Relaxed structures: Fm-3m Ir(100) on I4/mmm Ba2SnO4(001)

5 cells of Ir(100) on 2 of Ba2SnO4(001), with [031] along [1-10]; the film is strained by −3.3% and −3.3% in the plane and +2.5% along its normal. The learned potential PET-MAD placed the film on the substrate, for up to three pairs of terminations. DFT then relaxed up to 6 Å on each side of the interface, with the rest of the substrate held and the rest of the film rigid, and the same atoms of each slab alone.

The interface (Ba12Ir35O24Sn6), relaxed in r2SCAN+rVV10:
77
Lattice="4.1438 4.1438 0 -4.1438 4.1438 0 0 0 46.08" pbc="T T F"
O -0.004 0.003 6.969
O -0.004 4.147 6.969
Ba -2.071 2.072 7.067
Ba 2.072 2.072 7.067
O -0.002 2.074 9.012
O -2.075 4.144 9.011
Sn -0.004 4.145 9.009
O 2.069 4.144 9.011
Sn 4.14 4.145 9.009
O -0.002 6.217 9.012
Ba 2.067 2.071 10.954
Ba 2.067 6.215 10.954
O -0.001 0.005 11.078
O -0.001 4.149 11.078
O -2.072 2.072 13.574
O 2.072 2.072 13.574
Ba 0 0 13.699
Ba 0 4.144 13.699
Sn -2.072 2.072 15.645
O 0 2.072 15.645
Sn 2.072 2.072 15.645
O -2.072 4.144 15.645
O 2.072 4.144 15.645
O 0 6.216 15.645
Ba 0 0 17.591
Ba 0 4.144 17.591
O -2.072 2.072 17.716
O 2.072 2.072 17.716
O -4.139 4.139 20.161
O 0.001 4.144 20.268
Ba -2.07 2.07 20.359
Ba -2.069 6.213 20.359
Sn -4.141 4.141 22.21
O -0.003 2.025 22.297
O -2.113 4.147 22.304
Sn 0.003 4.142 22.317
O 2.119 4.136 22.297
O 0.008 6.257 22.304
Ba -2.066 2.071 24.344
O 0.006 4.136 24.273
Ba -2.072 6.215 24.344
O 4.138 4.148 24.59
Ir 0.001 8.281 26.524
Ir 0.752 2.428 27.457
Ir -1.772 3.4 27.457
Ir 1.729 4.96 27.459
Ir -0.809 5.93 27.459
Ir -0.026 4.184 29.288
Ir -0.85 1.688 29.355
Ir 2.467 3.359 29.354
Ir -2.523 5.005 29.355
Ir 0.796 6.679 29.354
Ir -0.027 0.038 31.3
Ir 0.801 2.53 31.312
Ir -1.678 3.356 31.31
Ir 1.626 5.008 31.312
Ir -0.852 5.834 31.311
Ir -0.855 1.696 33.275
Ir 2.46 3.353 33.275
Ir -0.026 4.182 33.275
Ir -2.512 5.011 33.275
Ir 0.803 6.668 33.275
Ir -0.026 0.036 35.246
Ir 0.803 2.522 35.246
Ir -1.683 3.351 35.246
Ir 1.632 5.009 35.246
Ir -0.855 5.838 35.246
Ir -0.854 1.692 37.209
Ir 2.462 3.35 37.209
Ir -0.025 4.179 37.209
Ir -2.511 5.008 37.209
Ir 0.804 6.665 37.209
Ir -0.023 0.034 39.105
Ir 0.806 2.52 39.105
Ir -1.68 3.349 39.105
Ir 1.635 5.006 39.105
Ir -0.852 5.835 39.105

The strained slab of Fm-3m Ir(100) alone (Ir35), relaxed in r2SCAN+rVV10:
35
Lattice="4.1438 4.1438 0 -4.1438 4.1438 0 0 0 25.6" pbc="T T F"
Ir -0.024 0.036 6.971
Ir 0.805 2.523 6.971
Ir -1.681 3.351 6.971
Ir 1.635 5.009 6.971
Ir -0.852 5.838 6.971
Ir -0.854 1.695 8.866
Ir 2.461 3.353 8.865
Ir -0.025 4.182 8.866
Ir -2.511 5.01 8.865
Ir 0.803 6.668 8.865
Ir -0.026 0.039 10.829
Ir 0.802 2.526 10.829
Ir -1.684 3.354 10.829
Ir 1.631 5.012 10.829
Ir -0.855 5.841 10.83
Ir -0.856 1.699 12.8
Ir 2.459 3.356 12.8
Ir -0.027 4.185 12.8
Ir -2.513 5.014 12.8
Ir 0.802 6.671 12.8
Ir -0.027 0.039 14.771
Ir 0.802 2.526 14.771
Ir -1.684 3.354 14.771
Ir 1.631 5.012 14.771
Ir -0.855 5.841 14.771
Ir -0.854 1.696 16.734
Ir 2.461 3.353 16.734
Ir -0.026 4.182 16.734
Ir -2.512 5.011 16.734
Ir 0.803 6.668 16.734
Ir -0.024 0.037 18.629
Ir 0.805 2.523 18.629
Ir -1.681 3.352 18.629
Ir 1.634 5.009 18.629
Ir -0.852 5.838 18.629
